Relaxed structures from a DFT study of Mo((CH3)3CN)2(CH3NCH2)(N(CH3)2) adsorbed on Si-terminated hexagonal MoSi2(10-11)

They can include metastable forms and reference structures, such as a clean host or a free molecule. Learned potentials proposed many of the starting structures, and made any amorphous part.

A slab (C12H29Mo31N4Si70), relaxed in rev-vdW-DF2 with the first 45 atoms held:
146
Lattice="13.8718 0 0 -5.2924 12.8226 0 0 0 25" pbc="T T F"
Si 7.802 1.327 6.018
Si 2.546 1.763 6
Si 3.97 3.891 6.018
Si -1.287 4.328 6
Si 0.137 6.456 6.018
Si 8.752 6.892 6
Si -3.696 9.02 6.018
Si 4.919 9.457 6
Si 6.343 11.585 6.018
Si 1.086 12.021 6
Si 11.927 1.24 6.596
Si 8.094 3.804 6.596
Si 4.261 6.369 6.596
Si 0.429 8.933 6.596
Si -3.404 11.498 6.596
Si 5.538 2.025 7.139
Mo 0.258 2.458 7.148
Si 1.705 4.59 7.139
Mo 10.297 5.023 7.148
Si -2.128 7.154 7.139
Mo 6.464 7.587 7.148
Si 7.911 9.719 7.139
Mo 2.631 10.152 7.148
Si 4.079 12.283 7.139
Mo -1.202 12.716 7.148
Mo 9.633 1.958 7.717
Mo 5.8 4.523 7.717
Mo 1.968 7.087 7.717
Mo -1.865 9.652 7.717
Mo 8.174 12.216 7.717
Mo 7.054 0.176 8.287
Si 1.803 0.589 8.296
Mo 3.221 2.74 8.287
Si 11.842 3.153 8.296
Mo -0.612 5.305 8.287
Si 8.009 5.718 8.296
Mo 9.427 7.869 8.287
Si 4.176 8.282 8.296
Mo 5.594 10.434 8.287
Si 0.343 10.847 8.296
Si 11.172 0.112 8.839
Si 7.34 2.676 8.839
Si 3.507 5.241 8.839
Si -0.326 7.805 8.839
Si -4.159 10.37 8.839
Si 4.689 0.878 9.425
Si 13.315 1.324 9.375
Si 0.871 3.438 9.42
Si 9.479 3.882 9.408
Si 10.892 6.027 9.416
Si 5.646 6.447 9.381
Si 7.054 8.566 9.422
Si 1.802 9.014 9.372
Si 3.211 11.125 9.416
Si -2.018 11.587 9.375
Si 8.804 0.763 10.055
Si 4.971 3.344 10.078
Si 1.133 5.913 10.085
Si -2.698 8.493 10.075
Si 7.351 11.027 10.053
Si -1.402 4.144 10.507
Mo 7.205 4.534 10.53
Mo 3.341 7.087 10.478
Mo -0.488 9.655 10.481
Mo -4.311 12.214 10.482
Si 2.404 1.555 10.59
Mo 11.023 1.97 10.577
Si 8.622 6.702 10.555
Si 4.778 9.228 10.577
Si 0.94 11.81 10.578
Mo 5.063 11.698 11.116
Mo 6.531 1.474 11.182
Mo 2.695 4.052 11.184
Mo -1.141 6.614 11.151
Mo 8.912 9.188 11.159
Mo 0.08 2.227 11.604
Mo 6.29 7.353 11.616
Mo 2.442 9.905 11.598
Mo -1.383 12.48 11.616
Mo 10.088 4.781 11.697
Si 12.616 0.076 11.763
Si 4.897 5.265 11.825
Si -2.774 10.409 11.838
Si 8.781 2.606 11.862
Si 1.061 7.825 11.851
Si 4.189 2.118 12.245
Si 0.334 4.69 12.243
Si 10.423 7.286 12.211
Si 6.582 9.828 12.219
Si 2.75 12.344 12.229
Si 10.16 0.781 12.745
Si 6.38 3.513 12.75
Si 1.662 0.38 12.83
Si 11.807 3.152 12.756
Si 2.572 6.13 12.837
Si 4.011 8.105 12.811
Si -1.256 8.698 12.827
Si 0.212 10.64 12.826
Si 7.853 5.621 12.863
Si 8.791 11.249 12.853
N 7.25 4.345 14.174
H 12.06 0.519 14.377
C 11.093 1.056 14.387
H 7.228 1.493 14.43
H 5.462 6.509 14.447
N 11.341 2.515 14.451
Mo 9.412 3.733 14.453
H 4.382 4.24 14.565
H -1.738 6.343 14.559
H 9.68 7.59 14.832
H 10.522 0.701 15.257
H -0.608 2.187 15.281
C 6.041 6.252 15.34
H 6.952 6.867 15.332
H 8.124 0.293 15.388
C 7.706 1.322 15.404
H 5.222 2.88 15.369
H -1.195 3.867 15.39
C 5.043 3.966 15.4
C 6.359 4.758 15.398
N 10.069 5.006 15.434
C 12.377 2.817 15.466
N 8.736 2.301 15.679
C -1.794 6.405 15.655
C 9.76 7.366 15.908
H -1.486 7.416 15.96
H -1.076 5.694 16.085
H 6.924 1.337 16.192
C 10.647 6.132 16.154
H 5.444 6.527 16.224
H 4.5 4.189 16.332
H 8.751 7.207 16.311
H 10.204 8.24 16.408
H 11.994 2.615 16.477
C 7.035 4.488 16.748
H 8.05 4.894 16.793
C 9.274 2.124 17.017
H 7.067 3.421 16.984
H 9.811 1.159 17.115
H 9.963 2.935 17.277
H 6.432 4.98 17.526
C 10.679 5.803 17.658
H 8.46 2.104 17.767
H 11.285 4.905 17.847
H 9.667 5.64 18.056
H -2.739 6.644 18.203

A slab (C12H29Mo31N4Si70), relaxed in rev-vdW-DF2 with the first 45 atoms held:
146
Lattice="13.8718 0 0 -5.2924 12.8226 0 0 0 25" pbc="T T F"
Si 7.802 1.327 6.018
Si 2.546 1.763 6
Si 3.97 3.891 6.018
Si -1.287 4.328 6
Si 0.137 6.456 6.018
Si 8.752 6.892 6
Si -3.696 9.02 6.018
Si 4.919 9.457 6
Si 6.343 11.585 6.018
Si 1.086 12.021 6
Si 11.927 1.24 6.596
Si 8.094 3.804 6.596
Si 4.261 6.369 6.596
Si 0.429 8.933 6.596
Si -3.404 11.498 6.596
Si 5.538 2.025 7.139
Mo 0.258 2.458 7.148
Si 1.705 4.59 7.139
Mo 10.297 5.023 7.148
Si -2.128 7.154 7.139
Mo 6.464 7.587 7.148
Si 7.911 9.719 7.139
Mo 2.631 10.152 7.148
Si 4.079 12.283 7.139
Mo -1.202 12.716 7.148
Mo 9.633 1.958 7.717
Mo 5.8 4.523 7.717
Mo 1.968 7.087 7.717
Mo -1.865 9.652 7.717
Mo 8.174 12.216 7.717
Mo 7.054 0.176 8.287
Si 1.803 0.589 8.296
Mo 3.221 2.74 8.287
Si 11.842 3.153 8.296
Mo -0.612 5.305 8.287
Si 8.009 5.718 8.296
Mo 9.427 7.869 8.287
Si 4.176 8.282 8.296
Mo 5.594 10.434 8.287
Si 0.343 10.847 8.296
Si 11.172 0.112 8.839
Si 7.34 2.676 8.839
Si 3.507 5.241 8.839
Si -0.326 7.805 8.839
Si -4.159 10.37 8.839
Si 4.672 0.887 9.412
Si 13.305 1.323 9.372
Si 0.858 3.434 9.428
Si 9.476 3.883 9.374
Si 10.885 5.998 9.421
Si 5.646 6.458 9.377
Si 7.072 8.567 9.426
Si 1.815 9.02 9.39
Si 3.241 11.135 9.418
Si -2.03 11.591 9.363
Si 8.798 0.78 10.078
Si 4.968 3.347 10.057
Si 1.15 5.895 10.075
Si -2.701 8.463 10.074
Si 7.337 11.036 10.092
Mo 11.006 1.944 10.48
Mo 7.187 4.52 10.471
Mo 3.35 7.094 10.543
Si 0.967 11.838 10.501
Mo -4.325 12.218 10.478
Si 2.395 1.581 10.589
Si -1.446 4.092 10.564
Si 8.621 6.68 10.598
Si 4.796 9.256 10.557
Mo -0.471 9.661 10.577
Mo -1.128 6.566 11.139
Mo 6.53 1.483 11.15
Mo 2.712 4.069 11.223
Mo 8.913 9.177 11.194
Mo 5.072 11.737 11.178
Mo 0.066 2.202 11.612
Mo 10.117 4.772 11.606
Mo 6.283 7.347 11.624
Mo 2.452 9.911 11.638
Mo -1.369 12.517 11.577
Si 12.556 0.126 11.84
Si 8.744 2.685 11.836
Si 4.972 5.219 11.765
Si 1.072 7.82 11.794
Si -2.789 10.441 11.776
Si 4.213 2.15 12.228
Si 0.322 4.625 12.206
Si 2.712 12.373 12.239
Si 10.439 7.226 12.273
Si 6.562 9.817 12.251
Si -1.281 8.522 12.706
Si 1.69 0.396 12.818
Si 11.682 2.91 12.803
Si 6.475 3.506 12.807
Si 7.892 5.476 12.818
Si 2.569 6.037 12.846
Si 4.063 8.142 12.833
Si 0.324 10.929 12.755
Si 8.801 11.261 12.844
Si 10.231 0.964 12.851
N 3.316 7.002 14.21
H 4.905 4.722 14.412
H -1.588 5.057 14.427
Mo 1.198 7.705 14.417
N -0.785 8.962 14.418
C -0.487 10.417 14.428
H -1.432 10.983 14.513
H 6.132 6.917 14.572
H 3.547 9.882 14.633
H 0.805 3.763 14.959
H 3.348 4.473 15.23
H -2.723 9.284 15.234
C 4.317 4.987 15.299
N 0.456 6.407 15.315
H -2.142 7.596 15.305
H 0.159 10.687 15.272
C 4.146 6.5 15.413
C 5.519 7.179 15.444
C -1.842 8.643 15.41
C -1.592 5.055 15.525
H 5.426 8.276 15.48
C 3.013 10.012 15.583
H 2.682 11.072 15.617
N 1.864 9.133 15.683
H 11.95 4.061 15.864
H -2.339 5.784 15.868
C 0.679 4.089 16.002
C -0.192 5.357 16.087
H 4.856 4.601 16.178
H 6.058 6.854 16.349
H 1.667 4.262 16.447
H -1.476 8.821 16.43
H 3.719 9.867 16.427
H 0.186 3.277 16.556
H 2.431 6.445 16.779
C 3.469 6.792 16.757
H 3.491 7.858 17.002
C 1.252 9.283 16.994
H 0.402 8.606 17.121
H 0.907 10.323 17.164
H 4.03 6.258 17.539
C -0.309 5.805 17.556
H -0.923 6.713 17.641
H 1.982 9.062 17.797
H 0.678 6 17.998
H -0.798 5.009 18.136

A slab (C12H29Mo31N4Si70), relaxed in rev-vdW-DF2 with the first 45 atoms held:
146
Lattice="13.8718 0 0 -5.2924 12.8226 0 0 0 25" pbc="T T F"
Si 7.802 1.327 6.018
Si 2.546 1.763 6
Si 3.97 3.891 6.018
Si -1.287 4.328 6
Si 0.137 6.456 6.018
Si 8.752 6.892 6
Si -3.696 9.02 6.018
Si 4.919 9.457 6
Si 6.343 11.585 6.018
Si 1.086 12.021 6
Si 11.927 1.24 6.596
Si 8.094 3.804 6.596
Si 4.261 6.369 6.596
Si 0.429 8.933 6.596
Si -3.404 11.498 6.596
Si 5.538 2.025 7.139
Mo 0.258 2.458 7.148
Si 1.705 4.59 7.139
Mo 10.297 5.023 7.148
Si -2.128 7.154 7.139
Mo 6.464 7.587 7.148
Si 7.911 9.719 7.139
Mo 2.631 10.152 7.148
Si 4.079 12.283 7.139
Mo -1.202 12.716 7.148
Mo 9.633 1.958 7.717
Mo 5.8 4.523 7.717
Mo 1.968 7.087 7.717
Mo -1.865 9.652 7.717
Mo 8.174 12.216 7.717
Mo 7.054 0.176 8.287
Si 1.803 0.589 8.296
Mo 3.221 2.74 8.287
Si 11.842 3.153 8.296
Mo -0.612 5.305 8.287
Si 8.009 5.718 8.296
Mo 9.427 7.869 8.287
Si 4.176 8.282 8.296
Mo 5.594 10.434 8.287
Si 0.343 10.847 8.296
Si 11.172 0.112 8.839
Si 7.34 2.676 8.839
Si 3.507 5.241 8.839
Si -0.326 7.805 8.839
Si -4.159 10.37 8.839
Si 4.679 0.886 9.412
Si 13.306 1.323 9.373
Si 0.842 3.441 9.414
Si 9.475 3.884 9.368
Si 10.892 5.991 9.41
Si 5.642 6.458 9.365
Si 7.06 8.577 9.416
Si 1.823 9.018 9.442
Si 3.236 11.13 9.431
Si -2.025 11.584 9.366
Si 4.967 3.339 10.04
Si 8.813 0.8 10.051
Si 1.141 5.904 10.065
Si -2.668 8.468 10.05
Si 7.338 11.04 10.084
Mo 11.015 1.952 10.482
Mo 7.178 4.505 10.493
Si 0.962 11.819 10.505
Mo -4.326 12.221 10.469
Si 2.396 1.554 10.571
Si -1.427 4.097 10.571
Si 8.641 6.668 10.555
Mo 3.339 7.137 10.55
Mo -0.456 9.668 10.6
Si 4.754 9.235 10.693
Mo 6.532 1.51 11.14
Mo 2.696 4.035 11.121
Mo -1.136 6.568 11.115
Mo 8.955 9.179 11.189
Mo 5.071 11.735 11.174
Mo 0.076 2.215 11.606
Mo 10.117 4.761 11.592
Mo 6.351 7.292 11.576
Mo -1.382 12.522 11.588
Si 12.559 0.141 11.84
Si 4.937 5.151 11.834
Mo 2.389 10.032 11.773
Si -2.726 10.411 11.778
Si 8.732 2.692 11.853
Si 1.061 7.797 11.947
Si 4.202 2.168 12.207
Si 0.37 4.682 12.214
Si 10.423 7.199 12.19
Si 6.633 9.778 12.2
Si 2.746 12.504 12.187
Si 1.668 0.412 12.809
Si 11.72 2.956 12.822
Si 7.925 5.478 12.816
Si 2.568 5.933 12.825
Si -1.19 8.411 12.774
Si 8.813 11.268 12.823
Si 10.241 1.021 12.855
Si 6.422 3.517 12.882
Si 4.356 7.404 12.978
Si 0.4 11.432 12.987
N 3.006 9.783 13.952
H 5.051 9.359 14.148
C 4.084 8.818 14.211
Mo 0.999 9.042 14.281
H 4.405 11.29 14.488
H -0.908 6.363 14.644
N -1.345 8.436 14.572
H -2.249 10.34 14.642
H 2.697 11.776 14.61
N 0.401 10.939 14.675
C 3.392 10.949 14.764
H 3.794 0.078 14.906
H 6.379 0.754 14.891
H -3.363 8.979 14.94
H -2.618 6.771 14.952
C -1.573 7.089 15.126
C -2.342 9.361 15.122
H 4.017 8.437 15.241
H 1.69 5.125 15.288
N 1.423 7.824 15.489
H 3.395 10.678 15.838
C 6.393 0.235 15.864
C 0.155 11.834 15.862
C -1.273 12.417 15.867
H 3.779 6.438 15.993
H -2.041 11.666 16.069
H 2.136 12.796 16.112
H 0.159 5.388 16.164
C 1.249 5.465 16.238
H -1.386 7.104 16.209
H -2.193 9.466 16.21
H 6.049 0.952 16.624
C 1.716 6.894 16.576
H 3.948 0.358 16.656
C 3.23 6.834 16.86
H 1.585 4.78 17.031
H 3.624 7.825 17.127
C 0.387 11.017 17.135
H -0.294 10.156 17.18
H 1.42 10.638 17.17
H 3.405 6.159 17.711
H -0.072 7.486 17.704
C 1.012 7.395 17.852
H 0.216 11.643 18.024
H 1.404 8.379 18.146
H 1.19 6.687 18.676
